Relaxed surfaces of Ir15Ni8Au4 (C2/m)

Miller indices refer to the conventional cell with roughly a = 4.7 Å, b = 8.1 Å, c = 19.5 Å, beta = 89.6°. A slab's termination, or an adsorbate's site, needn't be the most stable one. Unless it was free, the lattice is the bulk crystal's, which may come from another functional.

A (001) slab (4 Au, 15 Ir and 8 Ni atoms, net moment 6.7 μB), relaxed in r2SCAN:
27
Lattice="4.6842 0 0 2.3421 4.0607 0 0 0 31.4865" pbc="T T F"
Au 3.909 1.353 7.13
Au 1.566 2.708 7.13
Ni 1.567 0 7.29
Ni 0.048 0 9.263
Ni 2.323 1.315 9.262
Ni 4.665 2.745 9.262
Ir 3.126 0 11.287
Ir 0.782 1.355 11.291
Ir 3.124 2.706 11.291
Ir 1.562 0 13.53
Ir 3.904 1.354 13.517
Ir 1.562 2.707 13.517
Ir 0 0 15.743
Ir 2.342 1.354 15.743
Ir 4.684 2.707 15.743
Ir 3.122 0 17.956
Ir 5.464 1.354 17.97
Ir 3.122 2.707 17.97
Ir 1.558 0 20.2
Ir 3.902 1.355 20.195
Ir 6.244 2.706 20.195
Ni 4.636 0 22.224
Ni 2.362 1.315 22.224
Ni 4.704 2.745 22.224
Ni 3.117 0 24.196
Au 5.46 1.353 24.356
Au 3.118 2.708 24.356

A (001) slab with H added as an adsorbate (12 Au, 1 H, 45 Ir and 24 Ni atoms, net moment 18.8 μB), relaxed in r2SCAN with the first 45 atoms held:
82
Lattice="7.0263 4.0607 0 -7.0263 4.0607 0 0 0 31.4865" pbc="T T F"
Au -0.776 1.353 5.88
Au -3.118 2.708 5.88
Au 1.566 2.708 5.88
Au -3.118 5.414 5.88
Au 1.566 5.414 5.88
Au -0.776 6.768 5.88
Ni -5.459 4.061 6.04
Ni -0.775 4.061 6.04
Ni 3.909 4.061 6.04
Ni -4.704 2.745 8.012
Ni -0.019 2.745 8.012
Ni 4.665 2.745 8.012
Ni -6.978 4.061 8.013
Ni -2.294 4.061 8.013
Ni 2.39 4.061 8.013
Ni -4.704 5.376 8.012
Ni -0.019 5.376 8.012
Ni 4.665 5.376 8.012
Ir 0.782 1.355 10.041
Ir -1.56 2.706 10.041
Ir 3.124 2.706 10.041
Ir -3.9 4.061 10.037
Ir 0.784 4.061 10.037
Ir 5.468 4.061 10.037
Ir -1.56 5.416 10.041
Ir 3.124 5.416 10.041
Ir 0.782 6.767 10.041
Ir -0.78 1.354 12.267
Ir -3.122 2.707 12.267
Ir 1.562 2.707 12.267
Ir -5.464 4.061 12.28
Ir -0.78 4.061 12.28
Ir 3.904 4.061 12.28
Ir -3.122 5.414 12.267
Ir 1.562 5.414 12.267
Ir -0.78 6.768 12.267
Ir 0 0 14.493
Ir -2.342 1.354 14.493
Ir 2.342 1.354 14.493
Ir -4.684 2.707 14.493
Ir 0 2.707 14.493
Ir 4.684 2.707 14.493
Ir -2.342 4.061 14.493
Ir 2.342 4.061 14.493
Ir 0 5.415 14.493
Ir 0.778 1.355 16.717
Ir -1.561 2.706 16.717
Ir 3.122 2.708 16.717
Ir -3.904 4.06 16.709
Ir 0.78 4.06 16.706
Ir 5.465 4.062 16.704
Ir -1.561 5.416 16.717
Ir 3.122 5.415 16.718
Ir 0.779 6.768 16.718
Ir -0.78 1.358 18.935
Ir -3.124 2.706 18.941
Ir 1.563 2.706 18.938
Ir -5.469 4.061 18.945
Ir -0.784 4.063 18.943
Ir 3.898 4.058 18.936
Ir 1.56 5.416 18.939
Ir -0.784 6.763 18.932
Ir -3.125 5.415 18.953
Ni 0.018 2.741 20.965
Ni -4.661 2.751 20.967
Ni 4.723 2.779 20.962
Ni -2.38 4.038 20.979
Ni 2.297 4.065 20.96
Ni 6.974 4.071 20.962
Ni -4.689 5.373 20.98
Ni 0.022 5.38 20.961
Ni 4.715 5.376 20.963
Ni -3.904 4.067 22.936
Ni 0.783 4.072 22.925
Ni 5.467 4.073 22.962
Au 0.801 1.351 23.139
Au -1.58 2.727 23.139
Au 3.127 2.714 23.082
Au -1.565 5.423 23.082
Au 3.114 5.413 23.09
Au 0.777 6.765 23.09
H -0.943 1.083 24.016

A (001) slab with H added as an adsorbate (12 Au, 1 H, 45 Ir and 24 Ni atoms, net moment 18.8 μB), relaxed in r2SCAN with the first 45 atoms held:
82
Lattice="7.0263 4.0607 0 -7.0263 4.0607 0 0 0 31.4865" pbc="T T F"
Au -0.776 1.353 5.88
Au -3.118 2.708 5.88
Au 1.566 2.708 5.88
Au -3.118 5.414 5.88
Au 1.566 5.414 5.88
Au -0.776 6.768 5.88
Ni -5.459 4.061 6.04
Ni -0.775 4.061 6.04
Ni 3.909 4.061 6.04
Ni -4.704 2.745 8.012
Ni -0.019 2.745 8.012
Ni 4.665 2.745 8.012
Ni -6.978 4.061 8.013
Ni -2.294 4.061 8.013
Ni 2.39 4.061 8.013
Ni -4.704 5.376 8.012
Ni -0.019 5.376 8.012
Ni 4.665 5.376 8.012
Ir 0.782 1.355 10.041
Ir -1.56 2.706 10.041
Ir 3.124 2.706 10.041
Ir -3.9 4.061 10.037
Ir 0.784 4.061 10.037
Ir 5.468 4.061 10.037
Ir -1.56 5.416 10.041
Ir 3.124 5.416 10.041
Ir 0.782 6.767 10.041
Ir -0.78 1.354 12.267
Ir -3.122 2.707 12.267
Ir 1.562 2.707 12.267
Ir -5.464 4.061 12.28
Ir -0.78 4.061 12.28
Ir 3.904 4.061 12.28
Ir -3.122 5.414 12.267
Ir 1.562 5.414 12.267
Ir -0.78 6.768 12.267
Ir 0 0 14.493
Ir -2.342 1.354 14.493
Ir 2.342 1.354 14.493
Ir -4.684 2.707 14.493
Ir 0 2.707 14.493
Ir 4.684 2.707 14.493
Ir -2.342 4.061 14.493
Ir 2.342 4.061 14.493
Ir 0 5.415 14.493
Ir 0.78 1.353 16.717
Ir -1.562 2.707 16.718
Ir 3.124 2.705 16.717
Ir -3.904 4.061 16.704
Ir 0.78 4.061 16.709
Ir 5.465 4.061 16.705
Ir -1.562 5.415 16.718
Ir 3.124 5.416 16.717
Ir 0.78 6.768 16.717
Ir -0.781 1.354 18.939
Ir -3.125 2.7 18.933
Ir 1.559 2.706 18.945
Ir -5.467 4.061 18.94
Ir -0.787 4.061 18.946
Ir 3.9 4.061 18.948
Ir -3.125 5.421 18.933
Ir 1.559 5.416 18.945
Ir -0.781 6.767 18.939
Ni 0 2.749 20.976
Ni 4.72 2.732 20.969
Ni -4.652 2.762 20.961
Ni -2.395 4.061 20.964
Ni 2.291 4.061 20.968
Ni 6.986 4.061 20.96
Ni -4.652 5.359 20.961
Ni 0 5.373 20.976
Ni 4.72 5.389 20.969
Ni 0.793 4.061 22.936
Ni 5.474 4.061 22.929
Ni -3.875 4.061 22.968
Au 0.787 1.35 23.086
Au -1.552 2.694 23.148
Au 3.119 2.709 23.084
Au -1.552 5.428 23.148
Au 3.119 5.412 23.084
Au 0.787 6.771 23.086
H -2.692 4.061 24.057

A (001) slab with O added as an adsorbate (12 Au, 45 Ir, 24 Ni and 1 O atoms, net moment 19.2 μB), relaxed in r2SCAN with the first 45 atoms held:
82
Lattice="7.0263 4.0607 0 -7.0263 4.0607 0 0 0 31.4865" pbc="T T F"
Au -0.776 1.353 5.88
Au -3.118 2.708 5.88
Au 1.566 2.708 5.88
Au -3.118 5.414 5.88
Au 1.566 5.414 5.88
Au -0.776 6.768 5.88
Ni -5.459 4.061 6.04
Ni -0.775 4.061 6.04
Ni 3.909 4.061 6.04
Ni -4.704 2.745 8.012
Ni -0.019 2.745 8.012
Ni 4.665 2.745 8.012
Ni -6.978 4.061 8.013
Ni -2.294 4.061 8.013
Ni 2.39 4.061 8.013
Ni -4.704 5.376 8.012
Ni -0.019 5.376 8.012
Ni 4.665 5.376 8.012
Ir 0.782 1.355 10.041
Ir -1.56 2.706 10.041
Ir 3.124 2.706 10.041
Ir -3.9 4.061 10.037
Ir 0.784 4.061 10.037
Ir 5.468 4.061 10.037
Ir -1.56 5.416 10.041
Ir 3.124 5.416 10.041
Ir 0.782 6.767 10.041
Ir -0.78 1.354 12.267
Ir -3.122 2.707 12.267
Ir 1.562 2.707 12.267
Ir -5.464 4.061 12.28
Ir -0.78 4.061 12.28
Ir 3.904 4.061 12.28
Ir -3.122 5.414 12.267
Ir 1.562 5.414 12.267
Ir -0.78 6.768 12.267
Ir 0 0 14.493
Ir -2.342 1.354 14.493
Ir 2.342 1.354 14.493
Ir -4.684 2.707 14.493
Ir 0 2.707 14.493
Ir 4.684 2.707 14.493
Ir -2.342 4.061 14.493
Ir 2.342 4.061 14.493
Ir 0 5.415 14.493
Ir 0.781 1.354 16.718
Ir -1.562 2.708 16.718
Ir 3.122 2.706 16.715
Ir -3.904 4.059 16.701
Ir 0.781 4.06 16.716
Ir 5.465 4.06 16.705
Ir -1.562 5.414 16.715
Ir 3.123 5.414 16.718
Ir 0.78 6.767 16.717
Ir -0.78 1.355 18.936
Ir -3.126 2.701 18.933
Ir 1.565 2.7 18.946
Ir -5.469 4.055 18.937
Ir 3.901 4.059 18.943
Ir -3.122 5.417 18.923
Ir -0.781 6.765 18.937
Ir -0.79 4.06 18.951
Ir 1.559 5.412 18.958
Ni 4.7 2.735 20.966
Ni -4.641 2.784 20.959
Ni 0.027 2.753 20.958
Ni 2.322 4.026 20.981
Ni -2.41 4.071 20.97
Ni 6.978 4.061 20.952
Ni -4.644 5.36 20.969
Ni -0.023 5.38 20.982
Ni 4.707 5.375 20.953
Ni 0.795 4.089 22.914
Ni 5.468 4.072 22.92
Ni -3.92 4.037 23.046
Au 0.765 1.36 23.068
Au -1.55 2.699 23.067
Au 3.082 2.777 23.14
Au -1.484 5.415 23.143
Au 3.128 5.438 23.068
Au 0.796 6.787 23.068
O -3.295 5.12 24.329

A (001) slab with O added as an adsorbate (12 Au, 45 Ir, 24 Ni and 1 O atoms, net moment 19.3 μB), relaxed in r2SCAN with the first 45 atoms held:
82
Lattice="7.0263 4.0607 0 -7.0263 4.0607 0 0 0 31.4865" pbc="T T F"
Au -0.776 1.353 5.88
Au -3.118 2.708 5.88
Au 1.566 2.708 5.88
Au -3.118 5.414 5.88
Au 1.566 5.414 5.88
Au -0.776 6.768 5.88
Ni -5.459 4.061 6.04
Ni -0.775 4.061 6.04
Ni 3.909 4.061 6.04
Ni -4.704 2.745 8.012
Ni -0.019 2.745 8.012
Ni 4.665 2.745 8.012
Ni -6.978 4.061 8.013
Ni -2.294 4.061 8.013
Ni 2.39 4.061 8.013
Ni -4.704 5.376 8.012
Ni -0.019 5.376 8.012
Ni 4.665 5.376 8.012
Ir 0.782 1.355 10.041
Ir -1.56 2.706 10.041
Ir 3.124 2.706 10.041
Ir -3.9 4.061 10.037
Ir 0.784 4.061 10.037
Ir 5.468 4.061 10.037
Ir -1.56 5.416 10.041
Ir 3.124 5.416 10.041
Ir 0.782 6.767 10.041
Ir -0.78 1.354 12.267
Ir -3.122 2.707 12.267
Ir 1.562 2.707 12.267
Ir -5.464 4.061 12.28
Ir -0.78 4.061 12.28
Ir 3.904 4.061 12.28
Ir -3.122 5.414 12.267
Ir 1.562 5.414 12.267
Ir -0.78 6.768 12.267
Ir 0 0 14.493
Ir -2.342 1.354 14.493
Ir 2.342 1.354 14.493
Ir -4.684 2.707 14.493
Ir 0 2.707 14.493
Ir 4.684 2.707 14.493
Ir -2.342 4.061 14.493
Ir 2.342 4.061 14.493
Ir 0 5.415 14.493
Ir 0.78 1.353 16.717
Ir -1.562 2.708 16.717
Ir 3.124 2.706 16.717
Ir -3.903 4.061 16.713
Ir 0.779 4.061 16.705
Ir 5.467 4.061 16.704
Ir -1.562 5.414 16.717
Ir 3.124 5.416 16.717
Ir 0.78 6.769 16.717
Ir -0.784 1.359 18.937
Ir -3.125 2.703 18.95
Ir 1.561 2.706 18.931
Ir 3.902 4.061 18.935
Ir -3.125 5.419 18.95
Ir 1.561 5.416 18.931
Ir -0.784 6.762 18.937
Ir -5.475 4.061 18.955
Ir -0.784 4.061 18.954
Ni 2.308 4.061 20.946
Ni -4.696 2.734 20.977
Ni 0.058 2.73 20.965
Ni 4.714 2.771 20.964
Ni -2.405 4.061 20.957
Ni 6.97 4.061 20.97
Ni -4.696 5.387 20.977
Ni 0.058 5.392 20.965
Ni 4.714 5.35 20.964
Ni -3.894 4.061 22.931
Ni 0.795 4.061 22.908
Au -1.563 2.72 23.055
Au 3.126 2.706 23.07
Ni 5.41 4.061 23.064
Au -1.563 5.402 23.055
Au 3.126 5.415 23.07
Au 0.81 1.385 23.155
Au 0.81 6.736 23.155
O 6.597 4.061 24.388
